Relaxed structures: Pnnm Zr2Se(100) on P6/mmm YSi2(11-20)

2 cells of Zr2Se(100) on 4 of YSi2(11-20), with [001] along [1-100]; the film is strained by +0.5% and −2.7% in the plane and +1.1% along its normal. The learned potential PET-MAD placed the film on the substrate, for up to three pairs of terminations. DFT then relaxed up to 6 Å on each side of the interface, with the rest of the substrate held and the rest of the film rigid, and the same atoms of each slab alone.

The interface (24 Se, 48 Si, 24 Y and 48 Zr atoms), relaxed in r2SCAN+rVV10:
144
Lattice="0 7.0437 0 -15.9014 0 0 0 0 38.4" pbc="T T F"
Si -13.915 1.231 6.857
Si -9.939 1.231 6.857
Si -5.964 1.231 6.857
Si -1.988 1.231 6.857
Si -13.916 5.827 6.861
Si -9.941 5.827 6.861
Si -5.966 5.827 6.861
Si -1.99 5.827 6.861
Y -11.931 3.533 7.126
Y -7.955 3.533 7.126
Y -3.98 3.533 7.126
Y -0.005 3.533 7.126
Y -11.929 0.005 8.916
Y -7.954 0.005 8.916
Y -3.978 0.005 8.916
Y -0.003 0.005 8.916
Si -13.916 2.324 8.941
Si -9.941 2.324 8.941
Si -5.965 2.324 8.941
Si -1.99 2.324 8.941
Si -13.918 4.73 8.944
Si -9.943 4.73 8.944
Si -5.967 4.73 8.944
Si -1.992 4.73 8.944
Si -13.915 1.167 10.96
Si -9.94 1.167 10.96
Si -5.964 1.167 10.96
Si -1.989 1.167 10.96
Y -11.928 3.525 10.971
Y -7.952 3.525 10.971
Y -3.977 3.525 10.971
Y -0.002 3.525 10.971
Si -13.911 5.884 10.962
Si -9.935 5.884 10.962
Si -5.96 5.884 10.962
Si -1.984 5.884 10.962
Y -15.893 0.002 12.859
Y -11.857 0.001 12.91
Y -4.034 0.001 12.927
Si -13.887 2.37 12.93
Si -2.011 2.364 12.923
Si -13.889 4.675 12.929
Si -2.013 4.681 12.922
Y -7.959 0 13.022
Si -9.889 2.333 13.046
Si -6.008 2.337 13.028
Si -9.891 4.71 13.045
Si -6.009 4.707 13.027
Y -3.979 3.522 14.836
Si -13.813 1.172 14.904
Si -1.977 1.174 14.902
Y -11.889 3.522 14.875
Y -0.006 3.522 14.886
Si -13.812 5.873 14.903
Si -1.977 5.87 14.902
Si -5.962 1.23 15.133
Y -7.981 3.521 15.06
Si -5.962 5.813 15.133
Si -9.958 1.208 15.172
Si -9.958 5.836 15.171
Y -15.813 0 16.527
Y -3.882 0 16.781
Y -11.948 0 16.922
Si -13.786 2.341 16.922
Si -2.069 2.308 16.913
Si -13.788 4.704 16.921
Si -2.069 4.736 16.913
Y -8 0 17.004
Si -9.955 2.295 17.385
Si -9.954 4.749 17.384
Si -7.955 2.168 18.944
Si -7.955 4.876 18.944
Se -0.233 3.522 19.092
Se -0.323 0 19.151
Zr -14.18 1.7 19.454
Zr -14.179 5.344 19.453
Se -3.992 0 19.638
Se -4.025 3.522 19.602
Zr -10.682 1.698 20.055
Zr -10.682 5.345 20.054
Zr -1.985 1.802 20.203
Zr -1.985 5.243 20.204
Zr -8.145 0 20.701
Zr -5.615 1.781 20.92
Se -12.683 3.522 20.88
Zr -5.615 5.263 20.921
Se -12.7 0 20.968
Zr -8.271 3.522 21.158
Zr -15.61 0 21.737
Zr -15.604 3.522 21.718
Zr -3.28 0.001 22.41
Zr -3.295 3.523 22.408
Se -6.118 0.001 22.937
Zr -13.325 1.766 22.958
Zr -10.722 3.521 22.972
Se -6.138 3.522 22.993
Zr -13.325 5.276 22.958
Zr -10.667 7.042 22.951
Zr -8.196 1.703 23.569
Zr -8.196 5.34 23.569
Zr -1.083 1.761 23.917
Zr -1.083 5.283 23.917
Se -14.948 0 24.376
Se -14.95 3.522 24.368
Zr -4.71 1.763 24.56
Zr -4.71 5.285 24.56
Se -10.662 1.758 25.123
Se -10.662 5.28 25.123
Se -2.717 0 25.204
Se -2.717 3.522 25.204
Zr -12.656 3.521 25.765
Zr -12.656 7.043 25.765
Se -7.001 1.761 26.007
Se -7.001 5.282 26.007
Zr -9.028 3.52 26.481
Zr -9.028 7.042 26.481
Zr -0.255 0.001 26.823
Zr -0.255 3.523 26.823
Se -14.077 1.76 27.348
Zr -2.752 1.761 27.28
Zr -5.414 3.521 27.347
Se -14.077 5.282 27.348
Zr -2.752 5.283 27.28
Zr -5.414 7.043 27.347
Zr -11.196 1.758 27.945
Zr -11.196 5.279 27.945
Zr -7.67 1.76 28.724
Zr -7.67 5.282 28.724
Zr -13.347 3.52 29.291
Zr -13.347 7.042 29.291
Se -4.752 1.762 29.388
Zr -0.158 1.761 29.394
Se -4.752 5.283 29.388
Zr -0.158 5.283 29.394
Zr -2.615 3.521 29.75
Zr -2.615 7.043 29.75
Zr -9.825 3.521 30.177
Zr -9.825 7.042 30.177
Se -11.856 1.761 30.749
Zr -6.34 3.519 30.71
Se -11.856 5.283 30.749
Zr -6.34 7.041 30.71
Se -8.208 1.76 31.566
Se -8.208 5.282 31.566

The strained slab of Pnnm Zr2Se(100) alone (24 Se and 48 Zr atoms), relaxed in r2SCAN+rVV10:
72
Lattice="0 7.0437 0 -15.9014 0 0 0 0 25.92" pbc="T T F"
Se -0.184 -0.001 6.56
Se -0.184 3.521 6.56
Se -3.831 0 7.35
Zr -14.185 1.76 7.388
Se -3.831 3.522 7.35
Zr -14.185 5.282 7.388
Zr -1.803 1.76 7.935
Zr -1.803 5.282 7.935
Zr -10.513 1.76 8.315
Zr -10.513 5.281 8.315
Zr -8.05 3.521 8.666
Zr -8.049 7.043 8.665
Zr -5.333 1.761 8.814
Se -12.647 3.521 8.777
Zr -5.333 5.283 8.814
Se -12.647 7.043 8.777
Zr -15.552 -0.001 9.395
Zr -15.552 3.521 9.395
Zr -3.203 0 10.181
Zr -3.203 3.522 10.181
Se -6.067 0 10.779
Zr -13.312 1.76 10.795
Zr -10.64 3.52 10.833
Se -6.067 3.522 10.779
Zr -13.312 5.282 10.795
Zr -10.641 7.042 10.833
Zr -8.14 1.76 11.28
Zr -8.14 5.282 11.28
Zr -1.032 1.76 11.651
Zr -1.033 5.282 11.651
Se -14.924 3.521 12.134
Se -14.924 7.043 12.133
Zr -4.655 1.762 12.351
Zr -4.655 5.284 12.351
Se -10.607 1.757 12.915
Se -10.607 5.279 12.915
Se -2.661 0 12.996
Se -2.661 3.522 12.996
Zr -12.601 3.52 13.556
Zr -12.601 7.042 13.556
Se -6.946 1.76 13.799
Se -6.946 5.282 13.799
Zr -8.973 3.52 14.273
Zr -8.973 7.041 14.273
Zr -0.2 0 14.614
Zr -0.2 3.522 14.614
Se -14.022 1.76 15.139
Zr -2.697 1.76 15.071
Zr -5.359 3.52 15.138
Se -14.022 5.282 15.139
Zr -2.697 5.282 15.071
Zr -5.359 7.042 15.138
Zr -11.141 1.757 15.737
Zr -11.141 5.279 15.737
Zr -7.614 1.759 16.515
Zr -7.614 5.281 16.515
Zr -13.292 3.519 17.083
Zr -13.292 7.041 17.083
Se -4.697 1.761 17.18
Zr -0.103 1.76 17.185
Se -4.697 5.283 17.18
Zr -0.103 5.282 17.185
Zr -2.559 3.521 17.541
Zr -2.559 7.042 17.541
Zr -9.77 3.52 17.969
Zr -9.77 7.042 17.969
Se -11.801 1.76 18.54
Zr -6.285 3.518 18.501
Se -11.801 5.282 18.54
Zr -6.285 7.04 18.501
Se -8.152 1.76 19.358
Se -8.152 5.282 19.358
